Relaxed crystal structures

Cd4TeSe3 (P-43m), relaxed in HSE06+D3:
{"group": "P-43m", "cell": {"a": 6.151}, "sites": [["Cd", "4e", 0.2587, 0.2587, 0.2587], ["Te", "1a", 0, 0, 0], ["Se", "3c", 0, 0.5, 0.5]]}

HfNiSn (F-43m), relaxed in HSE06+D3:
{"group": "F-43m", "cell": {"a": 5.992}, "sites": [["Hf", "4a", 0, 0, 0], ["Ni", "4c", 0.25, 0.25, 0.25], ["Sn", "4b", 0.5, 0.5, 0.5]]}

ZrSbSe (Immm), relaxed in HSE06+D3:
{"group": "Immm", "cell": {"a": 3.709, "b": 5.546, "c": 12.755}, "sites": [["Zr", "4i", 0, 0, 0.3594], ["Sb", "4g", 0, 0.2406, 0], ["Se", "4j", 0.5, 0, 0.2066]]}

Bi8Se3 (R-3m), relaxed in HSE06+D3:
{"group": "R-3m", "cell": {"a": 4.316, "c": 61.257}, "sites": [["Bi", "6c", 0, 0, 0.0875], ["Bi", "6c", 0, 0, 0.1802], ["Bi", "6c", 0, 0, 0.362], ["Bi", "6c", 0, 0, 0.4481], ["Se", "3a", 0, 0, 0], ["Se", "6c", 0, 0, 0.2811]]}

ZnBe2Te3 (Cc), relaxed in HSE06+D3:
{"group": "Cc", "cell": {"a": 6.977, "b": 12.117, "c": 6.96, "beta": 109.11}, "sites": [["Zn", "4a", 0, 0.0858, 0], ["Be", "4a", 0.0008, 0.4169, 0.0024], ["Be", "4a", 0.0015, 0.2545, 0.5031], ["Te", "4a", 0.1062, 0.4184, 0.3692], ["Te", "4a", 0.1346, 0.2614, 0.8712], ["Te", "4a", 0.1388, 0.0948, 0.3928]]}

ZnBe2Te3 (Imm2), relaxed in HSE06+D3:
{"group": "Imm2", "cell": {"a": 12.092, "b": 4.02, "c": 5.721}, "sites": [["Zn", "2a", 0, 0, 0], ["Be", "4c", 0.3308, 0, 0.0039], ["Te", "2b", 0, 0.5, 0.2848], ["Te", "4c", 0.1766, 0, 0.7391]]}

ZrAsS (Immm), relaxed in HSE06+D3:
{"group": "Immm", "cell": {"a": 3.542, "b": 5.037, "c": 12.201}, "sites": [["Zr", "4i", 0, 0, 0.361], ["As", "4g", 0, 0.2344, 0], ["S", "4j", 0.5, 0, 0.209]]}

ZrAsS (P4/nmm), relaxed in HSE06+D3:
{"group": "P4/nmm", "origin": 2, "cell": {"a": 3.695, "c": 7.598}, "sites": [["As", "2a", 0.75, 0.25, 0], ["Zr", "2c", 0.25, 0.25, 0.2735], ["S", "2c", 0.25, 0.25, 0.626]]}
